Relaxed point defects in YGaO3 (Pnma)

Each is one defect in a periodic cell, named by the atoms that it adds and removes. Nearby atoms may have rearranged, and its site needn't be the most stable one. Unless it was free, the lattice is the bulk crystal's, which may come from another functional.

O in place of one Ga atom (Ga15O49Y16, charge -1), loosely relaxed in r2SCAN:
80
Lattice="0 0 10.5119 -5.5355 -7.546 5.2559 5.5355 -7.546 5.2559" pbc="T T T"
Y -0.347 -1.902 2.6
O 1.073 -3.348 3.658
O -1.675 -3.356 4.212
O -0.139 -5.659 4.731
Ga -0.004 -0.029 5.219
Y -2.358 -5.704 5.317
Y 3.002 -5.698 5.283
Ga -0.029 -3.727 5.273
O 0.183 -1.877 5.879
O -3.518 -7.222 6.336
O 1.691 -7.168 6.301
O 1.673 -4.185 6.281
O 4.435 -7.006 6.739
O -1.136 -4.253 6.806
O -0.939 -7.214 6.94
O -2.554 -9.492 7.341
O 2.956 -9.42 7.316
Y 0.354 -5.601 7.78
Ga 2.755 -11.323 7.891
Y -0.371 -9.508 7.938
Ga -2.658 -7.561 7.936
Ga 2.619 -7.595 7.95
Ga -2.734 -3.78 7.861
Y -0.392 -1.726 8.171
O 2.544 -5.699 8.446
O -2.896 -5.666 8.489
O -4.462 -7.961 8.861
O 1.082 -3.364 8.862
O 1.068 -10.955 8.953
O 1.073 -8.057 8.955
O 3.869 -7.961 9.392
O -1.685 -10.957 9.518
O -1.651 -8.035 9.509
O -1.68 -3.381 9.474
O -0.186 -5.685 9.936
O -0.35 -13.183 9.956
Y -3.176 -9.461 10.412
Y 2.423 -9.457 10.42
Ga -0.006 -7.575 10.523
Ga 0.04 -3.802 10.501
Ga -0.035 -11.25 10.59
Y -2.376 -5.618 10.627
Y 3.149 -5.638 10.607
O -0.007 -14.253 10.936
O 0.154 -1.995 11.02
O 0.232 -9.437 11.147
O -3.834 -7.124 11.443
O 1.656 -11.813 11.526
O 1.687 -7.155 11.498
O 1.655 -4.259 11.559
O -1.093 -7.115 12.088
O 4.43 -7.136 12.062
O -1.11 -4.202 12.115
O -1.073 -11.771 12.158
O -2.507 -9.456 12.523
O 2.958 -9.474 12.537
Y 0.485 -13.229 13.049
Ga -2.736 -7.571 13.073
Ga 2.704 -7.576 13.096
Y 0.344 -5.662 13.062
Ga 2.76 -3.788 13.115
Ga -2.76 -11.318 13.158
Y -0.387 -9.47 13.305
O 2.535 -5.652 13.654
O -2.931 -5.65 13.668
O -4.349 -7.89 14
O 1.022 -7.937 14.131
O 1.104 -10.947 14.154
O 3.678 -7.941 14.646
O -1.645 -7.926 14.726
O -1.716 -10.888 14.783
O -0.205 -13.211 15.184
Y 2.438 -9.42 15.65
Y -3.283 -9.224 15.683
Ga -0.005 -11.337 15.764
Ga 0.002 -7.576 15.779
O 0.232 -9.46 16.299
O 1.66 -11.748 16.816
O -1.062 -11.77 17.394
Y 0.424 -13.313 18.268

O in place of one Ga atom (Ga15O49Y16, charge -3), loosely relaxed in r2SCAN:
80
Lattice="0 0 10.5119 -5.5355 -7.546 5.2559 5.5355 -7.546 5.2559" pbc="T T T"
Y -0.376 -1.858 2.532
Ga -2.764 -3.785 2.653
O 1.061 -3.346 3.647
O -1.647 -3.352 4.219
O -0.252 -5.673 4.74
Ga -0.029 -0.056 5.242
Ga -0.011 -7.554 5.267
Y -2.488 -5.719 5.329
Ga -0.015 -3.762 5.28
Y 3.334 -6.021 5.443
O 0.186 -1.912 5.938
O 1.713 -4.277 6.238
O 1.644 -7.232 6.325
O -3.653 -7.26 6.378
O -1.152 -4.265 6.831
O -0.989 -7.221 6.928
O 4.334 -7.269 7.101
O -2.551 -9.483 7.289
O 2.918 -9.484 7.339
Y 0.387 -5.636 7.733
Ga 2.775 -3.806 7.843
Ga -2.74 -11.335 7.92
Y -0.341 -9.442 7.913
Ga -2.685 -7.587 7.93
Ga -2.773 -3.801 7.882
Ga 2.72 -7.591 8.008
Y -0.404 -1.769 8.203
O -2.97 -5.683 8.454
O 2.516 -5.675 8.488
O 1.077 -3.393 8.836
O -4.479 -8.022 8.901
O 1.148 -10.814 8.964
O 1.081 -8.004 8.974
O -1.648 -10.649 9.429
O -1.684 -7.923 9.54
O -1.708 -3.423 9.495
O -0.508 -12.722 9.592
O 3.786 -7.973 9.629
O -0.184 -5.677 9.914
O 0.278 -13.712 10.38
Y -3.205 -9.43 10.401
Y 2.427 -9.499 10.47
Ga 0.014 -7.545 10.544
Ga 0.051 -3.844 10.498
Ga -0.072 -11.141 10.553
Y 3.161 -5.658 10.618
Y -2.382 -5.644 10.582
O 0.14 -2.027 10.956
O 0.234 -9.385 11.198
O -3.813 -7.158 11.425
O 1.668 -11.713 11.53
O 1.671 -7.095 11.571
O 1.681 -4.252 11.57
O -1.072 -11.847 12.092
O -1.079 -7.085 12.108
O 4.453 -7.146 12.14
O -1.098 -4.215 12.108
O -2.445 -9.492 12.479
O 2.952 -9.45 12.604
Y 0.418 -13.413 12.854
Ga -2.705 -7.6 13.05
Ga 2.718 -7.537 13.148
Y 0.375 -5.622 13.118
Y -0.374 -9.472 13.353
O -2.92 -5.66 13.666
O 2.539 -5.639 13.774
O -4.29 -8.012 13.942
O 1.118 -10.906 14.192
O 1.019 -7.923 14.151
O -1.71 -10.909 14.742
O -1.665 -7.958 14.735
O 3.689 -7.959 14.718
O -0.211 -13.25 15.135
Ga -0.009 -11.395 15.738
Y 2.401 -9.464 15.682
Y -3.289 -9.286 15.663
O 0.192 -9.486 16.262
O 1.656 -11.783 16.812
O -1.053 -11.799 17.381
Y 0.461 -13.344 18.264

O in place of one Ga atom (Ga15O49Y16, charge -5), loosely relaxed in r2SCAN:
80
Lattice="0 0 10.5119 -5.5355 -7.546 5.2559 5.5355 -7.546 5.2559" pbc="T T T"
Y -0.426 -1.856 2.654
O 1.11 -3.327 3.598
O -1.631 -3.421 4.229
O -0.076 -5.659 4.685
Ga 0.099 -3.777 5.238
Y 3.21 -6.05 5.355
Y -2.262 -5.739 5.356
O 0.253 -1.9 5.773
O 1.807 -4.177 6.241
O -3.664 -7.186 6.271
O 1.524 -6.89 6.7
O -1.055 -4.179 6.785
O -0.998 -7.135 6.874
O 4.296 -7.228 7.002
O -2.49 -9.454 7.269
O 2.865 -9.463 7.524
Y 0.349 -5.532 7.85
Ga -2.757 -3.769 7.848
Ga -2.702 -11.297 7.882
Y -0.29 -9.416 7.924
Ga -2.658 -7.557 7.852
Ga 2.693 -11.403 7.975
Y -0.331 -1.766 7.952
Ga 2.726 -7.471 8.054
O -2.908 -5.664 8.39
O 2.541 -5.587 8.647
O -4.416 -7.98 8.795
O 1.125 -3.31 8.861
O 1.1 -10.868 8.991
O 1.111 -8.035 9.054
O -1.608 -10.781 9.448
O -1.542 -3.438 9.354
O -1.62 -7.96 9.461
O 3.894 -7.997 9.526
O -0.157 -5.655 10
O -0.185 -13.064 10.279
Y 2.438 -9.456 10.43
Y -3.113 -9.425 10.414
Ga -5.43 -7.465 10.393
Y -2.397 -5.664 10.544
Ga 0.095 -3.794 10.496
Ga -0.05 -11.232 10.577
Ga 0.051 -7.556 10.592
Y 3.28 -5.648 10.713
O 0.092 -2 11.052
O 0.234 -9.414 11.198
O -3.733 -7.217 11.353
O 1.769 -11.714 11.521
O 1.783 -7.115 11.483
O 1.71 -4.212 11.545
O 4.6 -7.083 11.887
O -1.186 -6.957 11.979
O -1.167 -4.141 12.082
O -0.992 -11.669 12.299
O -2.451 -9.445 12.513
O 2.985 -9.416 12.588
Y 0.421 -13.404 12.702
Y 0.388 -5.592 12.994
Ga -2.67 -7.547 13.061
Ga -2.712 -11.339 13.174
Ga 2.579 -7.634 13.307
Y -0.382 -9.551 13.381
O 0.629 -7.707 13.623
O -3.025 -5.685 13.746
O 2.604 -5.606 13.677
O -4.257 -8.001 13.948
O 1.257 -10.814 14.248
O 4.28 -7.612 14.26
O -1.662 -7.908 14.769
O -1.684 -10.837 14.858
O -0.12 -13.154 14.982
O 2.189 -7.895 15.254
Y -3.295 -9.218 15.65
Ga 0.285 -7.566 15.711
Ga 0.065 -11.375 15.784
Y 2.691 -9.78 15.897
O 0.316 -9.451 16.312
O 1.743 -11.739 16.779
O -0.979 -11.788 17.424
Y 0.182 -13.574 18.716

O in place of one Ga atom (Ga15O49Y16, charge +2, atomic moments summing to 0.8 μB), loosely relaxed in r2SCAN:
80
Lattice="0 0 10.5119 -5.5355 -7.546 5.2559 5.5355 -7.546 5.2559" pbc="T T T"
Y -0.383 -1.841 2.791
O 1.094 -3.4 3.622
O -1.67 -3.385 4.206
O -0.181 -5.683 4.692
Ga 0.003 -3.806 5.202
Y -2.396 -5.7 5.368
Y 3.135 -5.62 5.412
O 0.164 -1.881 5.695
O 1.707 -7.175 6.245
O -3.726 -7.157 6.341
O 1.673 -4.13 6.279
O -1.074 -4.139 6.841
O -1.017 -7.173 6.869
O 4.358 -7.13 7.032
O -2.559 -9.462 7.378
O 2.947 -9.453 7.354
Y 0.356 -5.643 7.752
Y -0.387 -2.018 7.801
Y -0.372 -9.451 7.939
Ga 2.643 -7.606 7.907
Ga -2.715 -7.538 7.902
O 2.566 -5.666 8.375
O -2.916 -5.629 8.435
O 1.088 -10.921 8.912
O 1.062 -7.992 8.907
O -4.419 -7.928 8.936
O 1.092 -3.323 8.908
O -1.676 -10.93 9.494
O -1.685 -7.951 9.518
O 3.827 -7.923 9.483
O -1.667 -3.313 9.453
O -0.213 -5.648 9.897
O -0.25 -13.094 9.98
O -0.18 -0.255 10.083
Y 2.394 -9.472 10.389
Y -3.151 -9.438 10.409
Ga -0.003 -7.531 10.486
Y 3.151 -5.612 10.529
Ga -0.011 -3.813 10.467
Ga 0 -11.257 10.552
Y -2.421 -5.653 10.574
O 0.21 -9.406 11.1
O 0.218 -2.009 11.17
O 1.694 -11.718 11.536
O 1.659 -7.069 11.464
O 1.671 -4.17 11.538
O -3.886 -7.13 11.625
O -1.028 -7.087 12.092
O 4.432 -7.14 12.12
O -1.122 -4.221 12.082
O -1.087 -11.688 12.157
O -2.628 -9.365 12.607
O 2.968 -9.401 12.571
Y 0.455 -13.261 12.946
Ga 2.696 -7.523 12.977
Y 0.396 -5.598 13.04
Ga 2.747 -11.31 13.143
Ga -2.593 -7.469 13.056
Ga -2.76 -3.803 13.14
Ga 2.785 -3.801 13.139
Ga -2.775 -11.274 13.163
Y -0.367 -9.47 13.267
O -3.007 -5.702 13.726
O 2.612 -5.71 13.721
O 1.106 -10.911 14.168
O 1.185 -8.002 14.16
O -4.775 -7.951 14.309
O -1.692 -7.943 14.715
O -1.71 -10.894 14.769
O 4.066 -8.011 14.816
O -0.184 -13.202 15.158
Ga -0.013 -11.345 15.74
Y 2.369 -9.501 15.723
Ga 0.005 -15.048 15.759
Y -3.156 -9.354 15.767
Ga 0.036 -7.547 15.752
O 0.176 -9.445 16.284
O 1.677 -11.71 16.784
O -1.091 -11.741 17.358
Y 0.34 -13.179 18.325

O in place of one Ga atom (Ga15O49Y16, charge -2, atomic moments summing to 0.9 μB), loosely relaxed in r2SCAN:
80
Lattice="0 0 10.5119 -5.5355 -7.546 5.2559 5.5355 -7.546 5.2559" pbc="T T T"
Y -0.371 -1.837 2.516
Ga -2.764 -3.775 2.648
Ga 2.776 -3.789 2.64
O 1.062 -3.34 3.644
O -1.663 -3.362 4.229
O -0.198 -5.665 4.729
Ga -0.028 -0.077 5.236
Ga 0 -7.558 5.265
Y -2.389 -5.704 5.319
Ga -0.013 -3.744 5.275
Y 3.194 -5.895 5.399
O 0.205 -1.906 5.935
O 1.705 -4.25 6.243
O -3.614 -7.223 6.344
O 1.655 -7.193 6.323
O -1.155 -4.268 6.813
O -0.987 -7.213 6.923
O 4.339 -7.242 7.109
O -2.561 -9.475 7.317
O 2.914 -9.471 7.348
Y 0.371 -5.622 7.745
Y -0.355 -9.461 7.926
Ga -2.682 -7.572 7.936
Ga -2.77 -3.802 7.87
Ga 2.771 -3.787 7.86
Ga 2.71 -7.581 7.992
Y -0.398 -1.723 8.227
O -2.955 -5.686 8.472
O 2.511 -5.663 8.489
O 1.08 -3.368 8.837
O 1.109 -10.861 8.944
O -4.465 -8.001 8.894
O 1.082 -8.015 8.963
O -1.641 -10.83 9.462
O -1.66 -7.991 9.519
O -1.705 -3.414 9.485
O 3.791 -7.967 9.609
O -0.206 -12.992 9.728
O -0.184 -5.679 9.913
Y -3.181 -9.461 10.388
Y 2.415 -9.486 10.446
Ga 0.009 -7.555 10.53
Ga 0.051 -3.825 10.488
Ga -0.04 -11.197 10.556
Y 3.145 -5.668 10.613
Y -2.361 -5.624 10.596
O 0.088 -13.995 10.659
O 0.138 -2.002 10.95
O 0.228 -9.412 11.177
O -3.818 -7.14 11.423
O 1.648 -11.786 11.518
O 1.662 -7.108 11.557
O 1.673 -4.251 11.567
O -1.092 -11.86 12.073
O 4.44 -7.153 12.125
O -1.084 -7.094 12.096
O -1.095 -4.199 12.106
O -2.472 -9.473 12.494
O 2.954 -9.463 12.583
Y 0.403 -13.376 12.955
Ga -2.723 -7.572 13.057
Ga 2.71 -7.551 13.131
Y 0.371 -5.633 13.088
Y -0.373 -9.443 13.328
O -2.938 -5.642 13.663
O 2.561 -5.638 13.749
O -4.32 -7.919 13.973
O 1.02 -7.917 14.144
O 1.1 -10.913 14.162
O -1.708 -10.882 14.738
O -1.661 -7.931 14.727
O 3.664 -7.93 14.716
O -0.206 -13.236 15.193
Ga -0.019 -11.349 15.724
Y 2.418 -9.451 15.684
Y -3.296 -9.243 15.666
O 0.205 -9.464 16.275
O 1.668 -11.751 16.787
O -1.067 -11.765 17.368
Y 0.46 -13.298 18.122

O in place of one Ga atom (Ga15O49Y16, charge -4, atomic moments summing to 0.9 μB), loosely relaxed in r2SCAN:
80
Lattice="0 0 10.5119 -5.5355 -7.546 5.2559 5.5355 -7.546 5.2559" pbc="T T T"
Y -0.424 -1.834 2.653
O 1.104 -3.337 3.596
O -1.655 -3.403 4.229
O -0.145 -5.63 4.687
Ga 0.057 -3.764 5.217
Y 3.215 -5.823 5.436
Y -2.323 -5.71 5.35
O 0.227 -1.883 5.745
O -3.678 -7.185 6.279
O 1.752 -4.151 6.26
O 1.497 -6.933 6.559
O -1.058 -4.154 6.804
O -1.024 -7.13 6.871
O 4.304 -7.178 7.021
O -2.495 -9.453 7.276
O 2.877 -9.467 7.492
Y 0.343 -5.557 7.828
Ga -2.704 -11.304 7.873
Y -0.298 -9.437 7.913
Ga -2.675 -7.556 7.861
Y -0.299 -1.882 7.916
Ga 2.702 -11.403 7.963
Ga 2.714 -7.5 7.985
O -2.912 -5.665 8.41
O 2.516 -5.607 8.569
O -4.42 -7.977 8.81
O 1.128 -3.341 8.893
O 1.102 -10.861 8.98
O 1.106 -8.019 9.016
O -1.553 -3.469 9.373
O -1.624 -10.809 9.468
O -1.621 -7.967 9.467
O 3.86 -7.974 9.525
O -0.153 -5.678 9.994
O -0.162 -13.061 10.246
Y -3.127 -9.425 10.4
Y 2.442 -9.448 10.432
Ga -5.457 -7.465 10.402
Ga 0.085 -3.819 10.525
Ga -0.028 -11.227 10.571
Ga 0.046 -7.562 10.569
Y -2.38 -5.691 10.564
Y 3.247 -5.653 10.657
O 0.091 -2.024 11.072
O 0.245 -9.411 11.196
O -3.746 -7.217 11.366
O 1.755 -11.707 11.527
O 1.743 -7.113 11.538
O 1.709 -4.244 11.561
O 4.544 -7.05 11.894
O -1.129 -7.032 12.045
O -1.166 -4.194 12.092
O -1.035 -11.691 12.258
O -2.466 -9.451 12.512
O 2.992 -9.418 12.597
Y 0.42 -13.394 12.727
Y 0.411 -5.626 13.029
Ga 2.764 -11.32 13.115
Ga -2.697 -7.557 13.06
Ga -2.72 -11.315 13.191
Ga 2.668 -7.595 13.256
Y -0.381 -9.493 13.371
O -3.037 -5.69 13.734
O 2.654 -5.614 13.71
O -4.283 -8.017 13.937
O 0.777 -7.732 13.88
O 1.222 -10.821 14.228
O 4.359 -7.696 14.201
O -1.682 -10.829 14.841
O -1.672 -7.908 14.765
O -0.146 -13.161 14.988
O 2.684 -7.829 15.28
Y -3.326 -9.207 15.66
Ga 0.054 -11.379 15.766
Ga 0.147 -7.536 15.754
Y 2.657 -9.811 15.876
O 0.358 -9.412 16.288
O 1.725 -11.765 16.779
O -0.98 -11.762 17.409
Y 0.201 -13.53 18.683

Y in place of one O atom (Ga16O47Y17, charge +1), loosely relaxed in r2SCAN:
80
Lattice="0 0 10.5119 -5.5355 -7.546 5.2559 5.5355 -7.546 5.2559" pbc="T T T"
Y -0.4 -2.059 2.689
O 1.104 -3.434 3.672
O -1.718 -3.397 4.254
O -0.191 -5.659 4.681
Y -2.426 -5.659 5.197
Ga 0.033 -7.517 5.265
Y 3.23 -5.66 5.268
Ga 0.034 -3.801 5.265
Ga -0.07 -0.103 5.314
O 0.192 -1.965 5.898
O -3.869 -7.245 5.953
O 1.833 -7.134 6.237
O 1.832 -4.186 6.238
O 4.517 -7.18 6.793
O -0.874 -7.026 6.888
O -0.874 -4.293 6.888
O 2.989 -9.45 7.283
O -2.66 -9.375 7.355
Y 0.897 -5.661 7.658
Ga -3.299 -7.589 7.775
Ga -2.756 -11.284 7.887
Ga 2.639 -11.22 7.947
Ga 2.895 -7.621 7.852
Y -0.46 -9.192 8.013
Y -0.459 -2.128 8.014
Y -1.678 -5.659 8.409
O 2.945 -5.66 8.395
O 1.003 -10.758 8.802
O 1.166 -7.827 8.878
O 1.165 -3.492 8.879
O -4.632 -8.177 8.993
O -1.68 -10.818 9.452
O 3.857 -8.002 9.485
O -1.653 -7.776 9.603
O -1.653 -3.542 9.603
O -0.203 -13.206 9.828
O -0.143 -5.659 10.014
Ga -0.022 -11.274 10.4
Y -3.147 -9.383 10.397
Y 2.369 -9.417 10.421
Ga -0.022 -0.046 10.402
Ga 0.031 -7.519 10.558
Y 3.137 -5.659 10.632
Ga 0.03 -3.8 10.56
O 0.182 -9.378 11.044
O 0.183 -1.941 11.045
Y -2.368 -5.659 11.146
O 1.665 -11.62 11.207
O -3.9 -7.188 11.547
O 1.682 -7.138 11.56
O 1.682 -4.181 11.561
O -1.02 -11.684 12.048
O 4.374 -7.16 12.085
O -1.059 -7.125 12.247
O -1.058 -4.194 12.247
O -2.548 -9.414 12.54
O 2.876 -9.49 12.609
Ga 2.237 -11.275 13.029
Ga -2.643 -11.244 13.108
Ga 2.781 -7.582 13.142
Y 0.472 -5.66 13.096
Y 0.09 -13.204 13.189
Y -0.402 -9.259 13.2
Ga -2.897 -7.643 13.204
O -3.028 -5.659 13.551
O 2.662 -5.66 13.662
O -4.533 -8.107 14.059
O 0.902 -10.688 14.246
O 1.104 -7.885 14.184
O -1.678 -10.864 14.74
O 3.855 -8.047 14.708
O -1.719 -7.922 14.766
O -0.169 -13.206 15.337
Y 2.388 -9.481 15.652
Y -3.166 -9.449 15.678
Ga -0.069 -11.217 15.824
O 0.19 -9.354 16.408
O 1.636 -11.676 16.801
O -1.162 -11.704 17.339
Y 0.266 -13.204 18.204

Y in place of one O atom (Ga16O47Y17, charge +3), loosely relaxed in r2SCAN:
80
Lattice="0 0 10.5119 -5.5355 -7.546 5.2559 5.5355 -7.546 5.2559" pbc="T T T"
Y -0.401 -2.009 2.697
O 1.089 -3.407 3.651
O -1.733 -3.406 4.267
O -0.194 -5.66 4.712
Y -2.452 -5.66 5.202
Ga -0.016 -3.783 5.235
Y 3.242 -5.659 5.26
O 0.184 -1.948 5.843
O 1.796 -7.152 6.219
O -3.903 -7.145 6.21
O 1.796 -4.166 6.219
O 4.487 -7.169 6.811
O -1.035 -7.057 6.875
O -1.035 -4.262 6.875
O -2.595 -9.444 7.295
O 2.957 -9.432 7.328
Y 0.914 -5.659 7.547
Ga -3.125 -7.747 7.823
Ga -2.757 -11.313 7.883
Ga 2.671 -11.234 7.943
Ga 2.897 -7.592 7.872
Y -0.393 -9.322 7.978
Y -0.392 -1.997 7.979
Y -1.538 -5.66 8.431
O 2.86 -5.659 8.41
O 1.062 -10.816 8.91
O -4.567 -8.072 8.942
O 1.109 -7.837 8.87
O 1.109 -3.482 8.87
O -1.779 -7.754 9.436
O -1.779 -3.565 9.435
O -1.671 -10.843 9.454
O 3.875 -7.996 9.482
O -0.152 -13.206 9.907
O -0.178 -5.659 10.087
Y -3.159 -9.433 10.439
Y 2.377 -9.379 10.386
Ga -0.018 -11.275 10.467
Ga 5.487 -7.589 10.54
Ga -0.018 -0.044 10.468
Ga 0.036 -7.522 10.553
Y 3.152 -5.659 10.631
Ga 0.035 -3.797 10.552
O 0.161 -9.378 11.033
O 0.16 -1.941 11.032
Y -2.448 -5.66 11.12
O 1.633 -11.72 11.465
O 1.685 -7.137 11.545
O 1.685 -4.18 11.545
O -3.918 -7.213 11.575
O -1.048 -11.697 12.067
O 4.408 -7.152 12.097
O -1.09 -7.162 12.184
O -1.09 -4.156 12.184
O 2.941 -9.42 12.55
O -2.578 -9.433 12.584
Y 0.245 -13.206 13.078
Ga -2.638 -11.273 13.127
Ga 2.412 -11.117 13.075
Ga 2.779 -7.551 13.139
Y 0.432 -5.659 13.074
Y -0.4 -9.31 13.21
Ga -2.865 -7.631 13.199
O -3 -5.659 13.54
O 2.635 -5.659 13.665
O 0.97 -10.794 14.197
O -4.473 -8.049 14.167
O 1.09 -7.912 14.163
O -1.66 -10.869 14.738
O 3.864 -8.022 14.71
O -1.733 -7.913 14.779
O -0.155 -13.206 15.26
Y -3.159 -9.486 15.643
Y 2.377 -9.433 15.694
Ga -0.015 -7.536 15.747
Ga -0.047 -11.278 15.794
O 0.184 -9.372 16.354
O 1.617 -11.652 16.83
O -1.127 -11.712 17.352
Y 0.271 -13.205 18.266

Y in place of one O atom (Ga16O47Y17, charge +5), loosely relaxed in r2SCAN:
80
Lattice="0 0 10.5119 -5.5355 -7.546 5.2559 5.5355 -7.546 5.2559" pbc="T T T"
Y -0.362 -1.978 2.748
O 1.128 -3.443 3.598
O -1.62 -3.512 4.25
O -0.084 -5.73 4.738
Ga 0.062 -3.824 5.228
Y -2.318 -5.735 5.322
Y 3.089 -5.585 5.301
O 0.194 -1.911 5.624
O -3.858 -7.271 6.17
O 1.726 -7.133 6.301
O 1.726 -4.128 6.279
O 4.318 -7.281 6.699
O -1.06 -7.126 6.865
O -0.984 -4.174 6.893
O -2.404 -9.489 7.153
O 2.933 -9.492 7.582
Ga -2.621 -3.823 7.708
Y -0.322 -1.811 7.73
Ga -2.699 -7.534 7.849
Y 0.454 -5.66 7.76
Ga 2.818 -7.479 7.955
Y -0.223 -9.353 8.334
O -3.095 -5.648 8.439
O 2.657 -5.579 8.444
O -4.358 -8.055 8.768
O 1.18 -7.814 8.946
O 1.034 -3.308 8.887
O 1.133 -10.993 8.964
O -1.667 -10.915 9.499
O 3.924 -7.951 9.451
O -1.645 -7.922 9.48
O -0.19 -5.593 9.899
O -0.213 -13.188 10.068
Y 2.501 -9.478 10.315
Y -3.133 -9.421 10.415
Ga -5.454 -7.536 10.399
Ga 0.111 -7.443 10.514
Ga 0.052 -11.334 10.564
Y -2.302 -5.776 10.591
Y 3.235 -5.748 10.609
Ga 0.156 -3.841 10.569
O 0.226 -9.391 10.884
O -0.072 -1.929 10.957
O -3.801 -7.238 11.455
O 1.798 -4.135 11.487
O 1.674 -11.787 11.603
O 1.662 -7.093 11.591
O 4.507 -7.16 12.012
O -1.031 -7.188 12.125
O -1.058 -4.201 12.058
O -0.94 -11.591 12.267
O 3.01 -9.471 12.46
O -2.635 -9.411 12.633
Y 0.346 -13.472 12.78
Y -0.43 -9.242 13.005
Ga -2.728 -11.302 13.132
Ga 2.738 -7.631 13.097
Ga -2.767 -7.512 13.103
Y 0.375 -5.624 13.086
Ga -2.734 -3.877 13.17
Ga 2.774 -3.868 13.202
O -2.913 -5.74 13.738
O 2.562 -5.743 13.695
O -4.497 -7.892 14.064
O 1.164 -8.267 14.254
O 3.952 -7.936 14.545
O -1.52 -10.759 14.739
O 2.947 -10.96 14.791
O -1.642 -7.991 14.782
O -0.147 -13.29 14.977
Y 0.811 -11.457 15.218
Y -3.439 -9.26 15.444
Ga 5.471 -7.524 15.639
Ga 0.074 -7.602 15.785
Y 2.796 -9.084 15.964
Ga -1.239 -10.284 16.474
O 0.403 -9.498 16.509
O 1.705 -12.009 16.96
O -1.12 -11.866 17.376
Y 0.371 -13.257 18.355

Y in place of one O atom (Ga16O47Y17, charge -1), loosely relaxed in r2SCAN:
80
Lattice="0 0 10.5119 -5.5355 -7.546 5.2559 5.5355 -7.546 5.2559" pbc="T T T"
Y -0.398 -2.026 2.674
O 1.099 -3.398 3.672
O -1.688 -3.354 4.226
O -0.187 -5.659 4.666
Ga 0.047 -7.52 5.26
Y 3.241 -5.66 5.338
Ga 0.047 -3.798 5.261
Y -2.377 -5.659 5.36
O -3.835 -7.338 5.823
O 0.184 -1.953 5.89
O 1.842 -7.159 6.217
O 1.842 -4.16 6.217
O 4.567 -7.173 6.812
O -0.855 -7.048 6.873
O -0.855 -4.27 6.874
O 2.995 -9.451 7.274
O -2.673 -9.364 7.357
Ga -3.286 -7.528 7.673
Y 0.804 -5.66 7.668
Ga 2.888 -7.606 7.83
Ga -2.759 -11.285 7.915
Ga 2.644 -11.242 7.97
Y -0.473 -9.174 8.006
Y -0.473 -2.145 8.008
O 2.934 -5.66 8.362
Y -1.729 -5.659 8.59
O 0.969 -10.754 8.752
O 1.188 -7.873 8.882
O 1.188 -3.446 8.883
O -4.644 -8.127 8.978
O -1.69 -10.794 9.471
O 3.848 -7.97 9.483
O -1.629 -7.782 9.615
O -1.629 -3.537 9.616
O -0.227 -13.206 9.811
O 0.098 -5.66 9.993
Ga -0.025 -11.272 10.384
Y 2.363 -9.4 10.408
Y -3.161 -9.338 10.382
Ga -0.024 -0.048 10.385
Ga 5.445 -7.65 10.586
Ga 0.039 -7.503 10.566
Y 3.062 -5.66 10.588
Ga 0.039 -3.816 10.567
O 0.181 -9.367 11.036
O 0.182 -1.952 11.036
O 1.699 -11.527 11.078
Y -2.456 -5.659 11.095
O -3.917 -7.212 11.562
O 1.692 -7.153 11.594
O 1.692 -4.165 11.594
O -0.968 -11.693 12.067
O 4.352 -7.176 12.111
O -1.054 -7.121 12.223
O -1.053 -4.197 12.223
O -2.54 -9.414 12.53
O 2.862 -9.501 12.613
Ga 2.249 -11.337 12.929
Ga -2.646 -11.26 13.085
Y 0.447 -5.659 13.087
Y -0.398 -9.292 13.186
Ga -2.891 -7.622 13.226
Ga 2.776 -7.579 13.172
Y 0.173 -13.206 13.333
O -3.059 -5.659 13.591
O 2.628 -5.659 13.726
O -4.566 -8.11 14.008
O 0.891 -10.738 14.233
O 1.1 -7.92 14.184
O -1.687 -10.897 14.739
O 3.845 -8.071 14.727
O -1.687 -7.965 14.737
O -0.241 -13.206 15.449
Y 2.374 -9.527 15.637
Y -3.172 -9.465 15.663
Ga -0.091 -11.216 15.842
O 0.184 -9.366 16.401
O 1.618 -11.652 16.818
O -1.183 -11.689 17.368
Y 0.257 -13.206 18.195
